Relaxed structures: Fm-3m ZrO2(111) on Pnma SrV2O6(001)

6 cells of ZrO2(111) on 2 of SrV2O6(001), with [10-1] along [010]; the film is strained by +3.5% and +1.5% in the plane and −2.4% along its normal. The learned potential PET-MAD placed the film on the substrate, for up to three pairs of terminations. DFT then relaxed up to 6 Å on each side of the interface, with the rest of the substrate held and the rest of the film rigid, and the same atoms of each slab alone.

The interface (156 O, 12 Sr, 24 V and 42 Zr atoms), relaxed in r2SCAN+rVV10:
234
Lattice="3.6458 0 0 0 19.3261 0 0 0 51.2" pbc="T T F"
O 0.914 5.756 6.576
O 0.914 15.419 6.576
O 2.735 7.846 6.976
O 2.735 17.509 6.976
O 2.737 1.723 7.343
V 0.914 7.253 7.286
O 0.912 9.375 7.308
O 2.737 11.386 7.343
V 0.914 16.916 7.286
O 0.912 19.038 7.308
V 2.74 0.059 7.726
V 2.74 9.722 7.726
Sr 0.911 3.503 7.766
Sr 0.911 13.166 7.766
O 0.914 6.96 8.875
O 0.914 16.623 8.875
O 2.736 4.526 9.231
O 2.736 14.189 9.231
O 2.739 9.489 9.36
O 2.739 19.152 9.36
O 0.914 2.119 9.777
O 0.914 11.782 9.777
V 2.733 4.864 10.848
V 2.733 14.527 10.848
Sr 0.913 8.419 10.883
Sr 0.913 18.082 10.883
O 2.736 6.506 11.084
O 2.736 16.169 11.084
V 0.91 2.475 11.347
O 0.912 4.525 11.314
V 0.91 12.138 11.347
O 0.912 14.188 11.314
O 2.735 2.96 11.633
O 2.735 12.623 11.633
O 0.911 0.998 12.154
O 0.911 10.661 12.154
O 2.734 8.665 12.712
O 2.734 18.328 12.712
O 0.911 6.711 13.259
O 0.911 16.374 13.259
O 2.734 5.145 13.55
V 2.734 7.193 13.548
O 2.734 14.808 13.55
V 2.734 16.856 13.548
O 0.911 3.147 13.761
O 0.911 12.811 13.761
Sr 2.734 1.269 13.952
V 0.911 4.801 14.015
Sr 2.734 10.932 13.952
V 0.911 14.464 14.015
O 2.734 7.565 15.124
O 2.734 17.228 15.124
O 0.911 0.264 15.495
O 0.911 9.927 15.495
O 0.911 5.096 15.64
O 0.911 14.759 15.64
O 2.734 2.733 16.012
O 2.734 12.396 16.012
V 0.911 9.632 17.12
V 0.911 19.295 17.12
Sr 2.734 6.101 17.183
Sr 2.734 15.764 17.183
O 0.911 7.979 17.374
O 0.911 17.642 17.374
O 2.734 0.314 17.585
V 2.734 2.361 17.587
O 2.734 9.977 17.585
V 2.734 12.024 17.587
O 0.911 1.88 17.876
O 0.911 11.543 17.876
O 2.734 3.834 18.423
O 2.734 13.497 18.423
O 0.911 5.829 18.981
O 0.911 15.492 18.981
O 2.77 7.792 19.474
O 2.698 17.456 19.474
O 0.951 9.387 19.74
O 0.871 19.05 19.74
V 0.953 7.317 19.765
V 0.869 16.981 19.764
O 2.765 1.724 20.024
O 2.702 11.386 20.023
V 2.672 0.067 20.192
V 2.795 9.729 20.192
Sr 1.039 3.598 20.329
Sr 0.781 13.26 20.329
O 1.02 6.96 21.328
O 0.802 16.623 21.328
O 2.865 9.43 21.798
O 2.602 19.094 21.799
O 3.184 4.541 22.039
O 2.275 14.205 22.04
O 1.454 2.29 22.56
O 0.359 11.952 22.561
Sr 1.218 8.439 23.324
Sr 0.6 18.1 23.325
V 3.208 5.035 23.621
O 3.119 6.689 23.572
V 2.252 14.698 23.623
O 2.345 16.352 23.571
O 1.495 4.577 24.07
O 0.317 14.239 24.072
V 1.595 2.354 24.163
V 0.216 12.016 24.164
O 3.391 2.908 24.507
O 2.067 12.569 24.508
O 1.735 0.657 24.559
O 0.075 10.319 24.559
O 1.617 8.366 25.713
O 0.192 18.032 25.713
O 3.458 5.513 25.963
O 2 15.176 25.961
O 1.62 2.503 26.288
O 0.191 12.167 26.288
Zr 1.609 0.084 26.65
Zr 3.467 3.549 26.696
Zr 0.2 9.745 26.651
Zr 1.99 13.213 26.695
Zr 1.788 6.635 26.821
Zr 0.018 16.3 26.822
O 3.501 0.844 27.301
O 1.953 10.503 27.301
O 1.66 4.626 27.549
O 3.56 7.726 27.461
O 0.151 14.292 27.549
O 1.893 17.389 27.46
O 3.534 3.198 28.753
O 1.922 12.86 28.752
O 1.728 0.186 28.94
O 1.793 6.71 28.932
O 0.08 9.85 28.941
O 0.014 16.376 28.933
Zr 3.565 1.181 29.556
Zr 1.782 4.37 29.605
Zr 3.63 7.714 29.601
Zr 1.89 10.844 29.555
Zr 0.025 14.033 29.605
Zr 1.823 17.378 29.601
O 3.61 5.415 30.219
O 1.844 15.077 30.219
O 1.755 2.336 30.304
O 1.853 8.765 30.321
O 0.054 12 30.304
O 3.601 18.43 30.322
O 3.638 1.191 31.75
O 1.815 4.412 31.75
O 3.638 7.633 31.75
O 1.815 10.854 31.75
O 3.638 14.075 31.75
O 1.815 17.296 31.75
Zr 1.816 2.269 32.449
Zr 3.639 5.49 32.449
Zr 1.816 8.711 32.449
Zr 3.639 11.932 32.449
Zr 1.816 15.154 32.449
Zr 3.639 18.375 32.449
O 1.816 0.123 33.147
O 3.639 3.344 33.147
O 1.816 6.565 33.147
O 3.639 9.786 33.147
O 1.816 13.007 33.147
O 3.639 16.228 33.147
O 1.815 2.265 34.614
O 3.638 5.486 34.614
O 1.815 8.707 34.614
O 3.638 11.928 34.614
O 1.815 15.149 34.614
O 3.638 18.37 34.614
Zr 1.816 0.122 35.313
Zr 3.639 3.343 35.313
Zr 1.816 6.564 35.313
Zr 3.639 9.785 35.313
Zr 1.816 13.006 35.313
Zr 3.639 16.227 35.313
O 3.639 1.196 36.012
O 1.816 4.418 36.012
O 3.639 7.638 36.012
O 1.816 10.86 36.012
O 3.639 14.081 36.012
O 1.816 17.302 36.012
O 1.815 0.117 37.478
O 3.638 3.338 37.478
O 1.815 6.559 37.478
O 3.638 9.78 37.478
O 1.815 13.001 37.478
O 3.638 16.223 37.478
Zr 3.639 1.196 38.178
Zr 1.816 4.417 38.178
Zr 3.639 7.638 38.178
Zr 1.816 10.859 38.178
Zr 3.639 14.08 38.178
Zr 1.816 17.301 38.178
O 1.816 2.27 38.876
O 3.639 5.491 38.876
O 1.816 8.712 38.876
O 3.639 11.933 38.876
O 1.816 15.154 38.876
O 3.639 18.375 38.876
O 3.639 1.174 40.348
O 1.816 4.395 40.348
O 3.639 7.616 40.348
O 1.816 10.837 40.348
O 3.639 14.058 40.348
O 1.816 17.279 40.348
Zr 1.821 2.237 41.041
Zr 3.643 5.458 41.041
Zr 1.821 8.679 41.041
Zr 3.643 11.9 41.041
Zr 1.821 15.121 41.041
Zr 3.643 18.342 41.041
O 1.817 0.099 41.751
O 3.64 3.32 41.751
O 1.817 6.541 41.751
O 3.64 9.762 41.751
O 1.817 12.983 41.751
O 3.64 16.204 41.751
O 1.82 2.196 43.156
O 3.642 5.417 43.156
O 1.82 8.638 43.156
O 3.642 11.859 43.156
O 1.82 15.08 43.156
O 3.642 18.301 43.156
Zr 1.812 0.176 43.86
Zr 3.634 3.397 43.86
Zr 1.812 6.618 43.86
Zr 3.634 9.839 43.86
Zr 1.812 13.06 43.86
Zr 3.634 16.281 43.86
O 3.644 1.07 44.617
O 1.821 4.291 44.617
O 3.644 7.512 44.617
O 1.821 10.733 44.617
O 3.644 13.954 44.617
O 1.821 17.175 44.617

The strained slab of Fm-3m ZrO2(111) alone (84 O and 42 Zr atoms), relaxed in r2SCAN+rVV10:
126
Lattice="3.6458 0 0 0 19.3261 0 0 0 32" pbc="T T F"
O 1.965 2.082 6.636
O 1.563 8.504 6.61
O 2.043 14.97 6.637
O 3.508 5.665 6.893
O 0.114 12.11 6.893
O 3.642 18.553 6.893
Zr 1.675 6.648 7.45
Zr 1.847 0.213 7.453
Zr 1.948 13.1 7.451
Zr 3.449 3.314 7.606
Zr 0.175 9.762 7.602
Zr 3.539 16.198 7.609
O 1.696 4.202 8.156
O 1.924 10.632 8.153
O 1.784 17.088 8.158
O 0.057 1.4 8.354
O 3.497 7.851 8.356
O 0.13 14.283 8.355
O 1.84 -0.001 9.546
O 1.73 6.438 9.54
O 1.901 12.877 9.539
O 3.545 3.507 9.757
O 0.078 9.952 9.762
O 3.608 16.389 9.758
Zr 1.727 4.457 10.344
Zr 1.895 10.894 10.346
Zr 1.79 17.341 10.344
Zr 3.606 1.165 10.409
Zr 0.006 7.611 10.406
Zr 3.639 14.048 10.41
O 1.779 2.19 11.019
O 1.835 8.632 11.02
O 1.815 15.071 11.018
O 3.59 5.602 11.123
O 0.039 12.046 11.125
O 3.641 18.484 11.122
O 3.634 1.204 12.549
O 1.811 4.425 12.549
O 3.634 7.646 12.549
O 1.811 10.867 12.549
O 3.634 14.088 12.549
O 1.811 17.309 12.549
Zr 1.812 2.282 13.248
Zr 3.635 5.503 13.248
Zr 1.812 8.724 13.248
Zr 3.635 11.945 13.248
Zr 1.812 15.166 13.248
Zr 3.635 18.387 13.248
O 1.812 0.136 13.947
O 3.635 3.356 13.947
O 1.812 6.577 13.947
O 3.635 9.799 13.947
O 1.812 13.02 13.947
O 3.635 16.241 13.947
O 1.811 2.277 15.413
O 3.634 5.498 15.413
O 1.811 8.72 15.413
O 3.634 11.941 15.413
O 1.811 15.162 15.413
O 3.634 18.383 15.413
Zr 1.812 0.135 16.113
Zr 3.635 3.356 16.113
Zr 1.812 6.577 16.113
Zr 3.635 9.798 16.113
Zr 1.812 13.019 16.113
Zr 3.635 16.24 16.113
O 3.635 1.209 16.811
O 1.812 4.43 16.811
O 3.635 7.651 16.811
O 1.812 10.872 16.811
O 3.635 14.093 16.811
O 1.812 17.314 16.811
O 1.811 0.13 18.278
O 3.634 3.351 18.278
O 1.811 6.572 18.278
O 3.634 9.793 18.278
O 1.811 13.014 18.278
O 3.634 16.235 18.278
Zr 3.635 1.208 18.977
Zr 1.812 4.429 18.977
Zr 3.635 7.651 18.977
Zr 1.812 10.872 18.977
Zr 3.635 14.093 18.977
Zr 1.812 17.314 18.977
O 1.812 2.283 19.676
O 3.635 5.504 19.676
O 1.812 8.725 19.676
O 3.635 11.946 19.676
O 1.812 15.167 19.676
O 3.635 18.388 19.676
O 3.635 1.187 21.147
O 1.812 4.408 21.147
O 3.635 7.629 21.147
O 1.812 10.85 21.147
O 3.635 14.071 21.147
O 1.812 17.292 21.147
Zr 1.817 2.25 21.84
Zr 3.64 5.471 21.84
Zr 1.817 8.692 21.84
Zr 3.64 11.913 21.84
Zr 1.817 15.134 21.84
Zr 3.64 18.355 21.84
O 1.813 0.112 22.55
O 3.636 3.333 22.55
O 1.813 6.554 22.55
O 3.636 9.775 22.55
O 1.813 12.996 22.55
O 3.636 16.217 22.55
O 1.816 2.209 23.955
O 3.639 5.43 23.955
O 1.816 8.651 23.955
O 3.639 11.872 23.955
O 1.816 15.093 23.955
O 3.639 18.314 23.955
Zr 1.808 0.189 24.659
Zr 3.631 3.41 24.659
Zr 1.808 6.631 24.659
Zr 3.631 9.852 24.659
Zr 1.808 13.073 24.659
Zr 3.631 16.294 24.659
O 3.64 1.083 25.417
O 1.817 4.304 25.417
O 3.64 7.525 25.417
O 1.817 10.746 25.417
O 3.64 13.967 25.417
O 1.817 17.188 25.417
